Relaxed structures from a DFT study of Mg at the Σ11 (113)[1-10] symmetric tilt grain boundary in fcc Rh

They can include metastable forms and reference structures, such as a clean host or a free molecule. Learned potentials proposed many of the starting structures, and made any amorphous part.

A slab (MgRh167), relaxed in r2SCAN with the first 21 atoms held:
168
Lattice="9.4061 4.4566 0 0 8.9132 0 0 0 39.15" pbc="T T F"
Rh 1.341 5.662 18.885
Rh 4.028 5.662 18.885
Rh 6.716 5.662 18.885
Rh 9.403 5.662 18.885
Rh 2.685 10.119 18.885
Rh 5.372 10.119 18.885
Rh 8.059 10.119 18.885
Rh 1.341 3.236 20.149
Rh 4.028 3.236 20.149
Rh 6.716 3.236 20.149
Rh 2.685 7.693 20.149
Rh 5.372 7.693 20.149
Rh 8.059 7.693 20.149
Rh 9.403 12.149 20.149
Rh 1.341 5.663 21.413
Rh 4.028 5.664 21.413
Rh 6.716 5.664 21.413
Rh 9.403 5.664 21.413
Rh 2.685 10.12 21.413
Rh 5.372 10.12 21.413
Rh 8.059 10.12 21.413
Mg 2.684 10.124 6.219
Rh 1.33 5.704 6.468
Rh 4.037 5.704 6.468
Rh 6.694 5.723 6.484
Rh 9.327 5.713 6.467
Rh 5.445 10.171 6.467
Rh 8.079 10.179 6.484
Rh 0.016 7.735 7.446
Rh 5.354 7.735 7.447
Rh 1.333 3.263 7.475
Rh 4.036 3.262 7.476
Rh 6.721 3.275 7.452
Rh 2.685 7.677 7.484
Rh 8.055 7.731 7.451
Rh 1.357 0.81 8.613
Rh 2.684 5.234 8.646
Rh 4.013 9.722 8.613
Rh 0.007 5.266 8.659
Rh 5.362 5.266 8.658
Rh 8.067 5.26 8.654
Rh 6.708 9.717 8.654
Rh 2.684 2.839 9.76
Rh 5.373 2.838 9.776
Rh 1.344 7.312 9.782
Rh 4.025 7.312 9.782
Rh 6.708 7.296 9.774
Rh 9.401 7.294 9.777
Rh 8.066 11.752 9.774
Rh 1.341 4.867 10.921
Rh 4.028 4.867 10.922
Rh 6.714 4.87 10.911
Rh 9.398 4.87 10.922
Rh 2.684 9.335 10.908
Rh 5.377 9.327 10.922
Rh 8.061 9.326 10.911
Rh 2.684 6.899 12.049
Rh 1.339 2.437 12.053
Rh 4.028 2.437 12.053
Rh 5.369 6.894 12.058
Rh 8.056 6.896 12.054
Rh 6.716 11.353 12.054
Rh 9.404 11.351 12.057
Rh 2.683 4.463 13.219
Rh 5.372 4.462 13.218
Rh 8.064 4.465 13.21
Rh 1.342 8.921 13.216
Rh 4.024 8.921 13.216
Rh 6.709 8.922 13.21
Rh 9.4 8.918 13.218
Rh 2.683 2.03 14.352
Rh 1.34 6.486 14.352
Rh 4.026 6.486 14.353
Rh 6.714 6.488 14.353
Rh 9.402 6.488 14.354
Rh 5.37 10.944 14.354
Rh 8.058 10.944 14.352
Rh 1.34 4.051 15.506
Rh 4.028 4.051 15.506
Rh 6.717 4.053 15.502
Rh 2.683 8.508 15.505
Rh 5.37 8.508 15.504
Rh 8.056 8.509 15.502
Rh 9.403 12.965 15.504
Rh 1.339 1.626 16.643
Rh 2.684 6.083 16.641
Rh 5.372 6.082 16.642
Rh 8.059 6.084 16.641
Rh 4.028 10.54 16.642
Rh 6.715 10.54 16.64
Rh 9.401 10.538 16.642
Rh 2.684 3.645 17.822
Rh 5.371 3.644 17.824
Rh 1.34 8.101 17.822
Rh 4.028 8.101 17.822
Rh 6.715 8.102 17.821
Rh 9.402 8.101 17.824
Rh 8.059 12.559 17.82
Rh 2.683 3.645 22.473
Rh 5.37 3.646 22.473
Rh 1.339 8.102 22.473
Rh 4.027 8.102 22.473
Rh 6.714 8.102 22.473
Rh 9.402 8.102 22.473
Rh 8.058 12.559 22.473
Rh 1.34 1.627 23.656
Rh 2.683 6.083 23.656
Rh 5.371 6.083 23.656
Rh 8.058 6.083 23.656
Rh 4.027 10.54 23.656
Rh 6.715 10.54 23.656
Rh 9.402 10.54 23.656
Rh 1.339 4.053 24.798
Rh 4.027 4.053 24.798
Rh 6.715 4.053 24.798
Rh 2.683 8.51 24.798
Rh 5.371 8.51 24.798
Rh 8.058 8.51 24.798
Rh 9.402 12.967 24.797
Rh 2.683 2.03 25.936
Rh 1.339 6.486 25.936
Rh 4.026 6.486 25.936
Rh 6.714 6.486 25.936
Rh 9.401 6.486 25.936
Rh 5.37 10.943 25.936
Rh 8.058 10.943 25.936
Rh 2.683 4.462 27.097
Rh 5.37 4.462 27.097
Rh 8.058 4.462 27.097
Rh 1.339 8.919 27.097
Rh 4.027 8.919 27.097
Rh 6.714 8.919 27.097
Rh 9.401 8.918 27.097
Rh 1.34 2.437 28.241
Rh 4.027 2.437 28.241
Rh 2.684 6.894 28.241
Rh 5.371 6.894 28.241
Rh 8.059 6.894 28.241
Rh 6.715 11.351 28.241
Rh 9.402 11.351 28.241
Rh 1.34 4.866 29.372
Rh 4.027 4.866 29.372
Rh 6.715 4.866 29.372
Rh 9.402 4.866 29.372
Rh 2.683 9.322 29.372
Rh 5.371 9.322 29.372
Rh 8.058 9.322 29.372
Rh 2.683 2.821 30.506
Rh 5.371 2.821 30.506
Rh 1.34 7.278 30.506
Rh 4.027 7.278 30.506
Rh 6.715 7.278 30.506
Rh 9.402 7.278 30.506
Rh 8.058 11.734 30.506
Rh 1.341 0.829 31.711
Rh 2.684 5.285 31.711
Rh 5.372 5.285 31.711
Rh 8.059 5.285 31.711
Rh 4.028 9.742 31.711
Rh 6.716 9.742 31.711
Rh 9.403 9.742 31.711
Rh 1.339 3.275 32.674
Rh 4.026 3.275 32.674
Rh 6.714 3.275 32.674
Rh 2.683 7.731 32.674
Rh 5.37 7.731 32.674
Rh 8.057 7.731 32.674
Rh 9.401 12.188 32.674

A slab (MgRh168), relaxed in r2SCAN with the first 21 atoms held:
169
Lattice="9.4061 4.4566 0 0 8.9132 0 0 0 39.15" pbc="T T F"
Rh 1.341 5.662 18.885
Rh 4.028 5.662 18.885
Rh 6.716 5.662 18.885
Rh 9.403 5.662 18.885
Rh 2.685 10.119 18.885
Rh 5.372 10.119 18.885
Rh 8.059 10.119 18.885
Rh 1.341 3.236 20.149
Rh 4.028 3.236 20.149
Rh 6.716 3.236 20.149
Rh 2.685 7.693 20.149
Rh 5.372 7.693 20.149
Rh 8.059 7.693 20.149
Rh 9.403 12.149 20.149
Rh 1.341 5.663 21.413
Rh 4.028 5.664 21.413
Rh 6.716 5.664 21.413
Rh 9.403 5.664 21.413
Rh 2.685 10.12 21.413
Rh 5.372 10.12 21.413
Rh 8.059 10.12 21.413
Mg 2.683 3.701 5.232
Rh 2.684 10.146 6.448
Rh 1.338 5.722 6.47
Rh 4.029 5.721 6.469
Rh 6.71 5.702 6.474
Rh 9.4 5.704 6.465
Rh 5.373 10.161 6.465
Rh 8.063 10.159 6.473
Rh 6.727 3.256 7.438
Rh 2.684 7.717 7.436
Rh 5.376 7.727 7.441
Rh 8.049 7.713 7.439
Rh 9.399 12.184 7.441
Rh 1.311 3.253 7.456
Rh 4.058 3.253 7.455
Rh 1.337 0.8 8.645
Rh 2.684 5.244 8.637
Rh 5.374 5.247 8.648
Rh 8.056 5.254 8.646
Rh 4.031 9.713 8.645
Rh 6.718 9.711 8.646
Rh 9.4 9.704 8.648
Rh 2.684 2.836 9.779
Rh 5.377 2.837 9.786
Rh 1.34 7.294 9.771
Rh 4.028 7.294 9.771
Rh 6.714 7.295 9.775
Rh 9.397 7.293 9.786
Rh 8.059 11.752 9.775
Rh 1.343 4.865 10.91
Rh 4.026 4.865 10.91
Rh 6.714 4.866 10.921
Rh 9.402 4.865 10.915
Rh 2.685 9.324 10.907
Rh 5.373 9.322 10.915
Rh 8.06 9.322 10.921
Rh 1.338 2.435 12.056
Rh 4.029 2.435 12.056
Rh 2.683 6.892 12.05
Rh 5.37 6.891 12.053
Rh 8.055 6.891 12.059
Rh 6.718 11.347 12.059
Rh 9.403 11.347 12.052
Rh 2.683 4.46 13.218
Rh 5.37 4.46 13.218
Rh 8.059 4.46 13.213
Rh 1.341 8.916 13.215
Rh 4.026 8.916 13.216
Rh 6.713 8.917 13.214
Rh 9.403 8.917 13.218
Rh 2.683 2.027 14.352
Rh 1.34 6.484 14.352
Rh 4.026 6.484 14.352
Rh 6.713 6.484 14.353
Rh 9.402 6.484 14.353
Rh 5.37 10.94 14.353
Rh 8.059 10.941 14.352
Rh 1.339 4.05 15.505
Rh 4.027 4.049 15.505
Rh 6.715 4.049 15.505
Rh 2.684 8.506 15.504
Rh 5.371 8.506 15.504
Rh 8.058 8.506 15.505
Rh 9.402 12.962 15.504
Rh 1.34 1.624 16.642
Rh 2.683 6.081 16.642
Rh 5.372 6.081 16.642
Rh 8.059 6.081 16.642
Rh 4.028 10.537 16.642
Rh 6.715 10.537 16.642
Rh 9.401 10.538 16.642
Rh 2.684 3.644 17.823
Rh 5.371 3.644 17.823
Rh 1.34 8.101 17.823
Rh 4.027 8.1 17.823
Rh 6.715 8.101 17.82
Rh 9.403 8.101 17.823
Rh 8.059 12.557 17.82
Rh 2.683 3.645 22.473
Rh 5.371 3.645 22.473
Rh 1.34 8.102 22.473
Rh 4.027 8.102 22.473
Rh 6.714 8.102 22.473
Rh 9.402 8.102 22.473
Rh 8.058 12.559 22.473
Rh 1.34 1.626 23.655
Rh 2.683 6.082 23.655
Rh 5.371 6.082 23.655
Rh 8.058 6.082 23.655
Rh 4.027 10.539 23.655
Rh 6.715 10.539 23.655
Rh 9.402 10.539 23.655
Rh 1.34 4.052 24.797
Rh 4.027 4.052 24.797
Rh 6.715 4.052 24.797
Rh 2.683 8.509 24.797
Rh 5.371 8.509 24.797
Rh 8.058 8.509 24.797
Rh 9.402 12.965 24.797
Rh 2.683 2.028 25.935
Rh 1.339 6.485 25.935
Rh 4.027 6.485 25.935
Rh 6.714 6.485 25.935
Rh 9.402 6.485 25.935
Rh 5.37 10.941 25.935
Rh 8.058 10.941 25.935
Rh 2.683 4.46 27.096
Rh 5.37 4.46 27.096
Rh 8.058 4.46 27.096
Rh 1.339 8.917 27.096
Rh 4.027 8.917 27.096
Rh 6.714 8.917 27.096
Rh 9.402 8.917 27.096
Rh 1.34 2.435 28.24
Rh 4.028 2.435 28.24
Rh 2.684 6.892 28.24
Rh 5.371 6.892 28.24
Rh 8.059 6.892 28.24
Rh 6.715 11.349 28.24
Rh 9.403 11.349 28.24
Rh 1.34 4.863 29.371
Rh 4.027 4.864 29.371
Rh 6.715 4.864 29.371
Rh 9.402 4.864 29.371
Rh 2.684 9.32 29.371
Rh 5.371 9.32 29.371
Rh 8.059 9.32 29.371
Rh 2.684 2.819 30.504
Rh 5.371 2.819 30.504
Rh 1.34 7.275 30.504
Rh 4.027 7.275 30.504
Rh 6.715 7.275 30.504
Rh 9.402 7.275 30.504
Rh 8.059 11.732 30.504
Rh 1.341 0.826 31.709
Rh 2.685 5.282 31.709
Rh 5.372 5.282 31.709
Rh 8.059 5.282 31.709
Rh 4.028 9.739 31.709
Rh 6.716 9.739 31.709
Rh 9.403 9.739 31.709
Rh 1.339 3.272 32.672
Rh 4.027 3.272 32.672
Rh 6.714 3.272 32.672
Rh 2.683 7.729 32.672
Rh 5.37 7.729 32.672
Rh 8.058 7.729 32.672
Rh 9.402 12.185 32.672

A slab (MgRh167), relaxed in r2SCAN with the first 21 atoms held:
168
Lattice="9.4061 4.4566 0 0 8.9132 0 0 0 39.15" pbc="T T F"
Rh 1.341 5.662 18.885
Rh 4.028 5.662 18.885
Rh 6.716 5.662 18.885
Rh 9.403 5.662 18.885
Rh 2.685 10.119 18.885
Rh 5.372 10.119 18.885
Rh 8.059 10.119 18.885
Rh 1.341 3.236 20.149
Rh 4.028 3.236 20.149
Rh 6.716 3.236 20.149
Rh 2.685 7.693 20.149
Rh 5.372 7.693 20.149
Rh 8.059 7.693 20.149
Rh 9.403 12.149 20.149
Rh 1.341 5.663 21.413
Rh 4.028 5.664 21.413
Rh 6.716 5.664 21.413
Rh 9.403 5.664 21.413
Rh 2.685 10.12 21.413
Rh 5.372 10.12 21.413
Rh 8.059 10.12 21.413
Rh 1.338 5.706 6.48
Rh 4.026 5.706 6.48
Rh 6.713 5.706 6.48
Rh 9.4 5.706 6.48
Rh 2.682 10.163 6.48
Rh 5.369 10.163 6.48
Rh 8.057 10.163 6.48
Rh 1.34 3.261 7.443
Rh 4.027 3.261 7.443
Rh 6.715 3.261 7.443
Rh 2.683 7.717 7.443
Rh 5.371 7.717 7.443
Rh 8.058 7.717 7.443
Rh 9.402 12.174 7.443
Rh 1.339 0.796 8.649
Rh 2.683 5.252 8.649
Rh 5.37 5.252 8.649
Rh 8.058 5.252 8.649
Rh 4.027 9.709 8.649
Rh 6.714 9.709 8.649
Rh 9.402 9.709 8.649
Rh 2.683 2.84 9.778
Rh 5.37 2.84 9.778
Rh 1.339 7.297 9.778
Rh 4.026 7.297 9.778
Rh 6.714 7.297 9.778
Rh 9.401 7.297 9.778
Rh 8.057 11.753 9.778
Rh 1.34 4.869 10.915
Rh 4.027 4.869 10.914
Rh 6.715 4.869 10.914
Rh 9.402 4.869 10.914
Rh 2.683 9.325 10.914
Rh 5.371 9.325 10.914
Rh 8.058 9.325 10.915
Rh 1.339 2.437 12.054
Rh 4.026 2.437 12.054
Rh 2.682 6.894 12.054
Rh 5.37 6.894 12.054
Rh 8.057 6.894 12.054
Rh 6.714 11.35 12.054
Rh 9.401 11.35 12.054
Rh 2.682 4.461 13.218
Rh 5.37 4.461 13.218
Rh 8.057 4.461 13.218
Rh 1.339 8.918 13.219
Rh 4.026 8.918 13.218
Rh 6.713 8.918 13.218
Rh 9.401 8.918 13.218
Rh 2.682 2.029 14.353
Rh 1.339 6.485 14.353
Rh 4.026 6.485 14.353
Rh 6.714 6.485 14.353
Rh 9.401 6.485 14.353
Rh 5.37 10.942 14.352
Rh 8.057 10.942 14.353
Rh 1.339 4.05 15.506
Rh 4.027 4.05 15.505
Rh 6.714 4.05 15.505
Rh 2.683 8.507 15.505
Rh 5.371 8.507 15.505
Rh 8.058 8.507 15.505
Rh 9.402 12.963 15.505
Rh 1.34 1.625 16.643
Rh 2.683 6.082 16.643
Rh 5.371 6.082 16.642
Rh 8.058 6.082 16.642
Rh 4.027 10.538 16.642
Rh 6.715 10.538 16.642
Rh 9.402 10.538 16.643
Rh 2.684 3.644 17.822
Rh 5.371 3.644 17.822
Rh 1.34 8.101 17.822
Rh 4.027 8.101 17.822
Rh 6.715 8.101 17.822
Rh 9.402 8.101 17.822
Rh 8.058 12.558 17.822
Rh 2.684 3.646 22.473
Rh 5.373 3.647 22.476
Rh 1.34 8.103 22.471
Rh 4.027 8.102 22.472
Rh 6.713 8.104 22.477
Rh 9.402 8.102 22.473
Rh 8.059 12.559 22.472
Rh 1.34 1.627 23.656
Rh 2.683 6.084 23.654
Rh 5.371 6.084 23.654
Rh 8.059 6.085 23.655
Rh 4.028 10.542 23.655
Rh 6.716 10.541 23.654
Rh 9.404 10.541 23.654
Rh 1.341 4.055 24.797
Rh 4.029 4.053 24.795
Rh 6.721 4.057 24.8
Rh 2.682 8.512 24.796
Rh 5.366 8.513 24.8
Rh 8.058 8.51 24.796
Rh 9.405 12.968 24.796
Rh 2.683 2.03 25.938
Rh 1.34 6.491 25.938
Rh 4.025 6.486 25.931
Rh 6.714 6.489 25.936
Rh 9.403 6.487 25.938
Rh 5.372 10.946 25.936
Rh 8.06 10.943 25.931
Rh 2.684 4.462 27.094
Rh 5.369 4.464 27.09
Rh 8.051 4.462 27.084
Rh 1.341 8.927 27.105
Rh 4.035 8.919 27.084
Rh 6.717 8.92 27.091
Rh 9.403 8.918 27.094
Rh 4.026 2.439 28.245
Rh 2.683 6.902 28.238
Rh 5.372 6.892 28.244
Rh 8.062 6.895 28.244
Rh 6.716 11.349 28.243
Rh 9.404 11.359 28.238
Rh 1.341 2.443 28.266
Rh 0.005 0.419 29.38
Rh 1.341 4.875 29.361
Rh 4.034 4.873 29.356
Rh 6.72 4.867 29.36
Rh 2.677 9.331 29.38
Rh 5.368 9.323 29.36
Rh 8.055 9.329 29.355
Rh 2.683 2.832 30.523
Rh 5.369 2.819 30.509
Rh 1.341 7.306 30.519
Rh 4.016 7.298 30.509
Rh 6.719 7.276 30.51
Rh 9.404 7.288 30.524
Rh 8.071 11.754 30.509
Rh 2.713 5.29 31.661
Rh 5.364 5.282 31.704
Rh 8.033 5.259 31.697
Rh 4.056 9.717 31.696
Rh 6.725 9.738 31.703
Rh 9.375 9.746 31.661
Mg 1.341 0.892 31.933
Rh 4.003 3.267 32.678
Rh 6.706 3.268 32.68
Rh 1.34 3.422 32.732
Rh 0 7.665 32.717
Rh 2.682 7.666 32.717
Rh 5.381 7.726 32.68
Rh 8.083 7.724 32.678
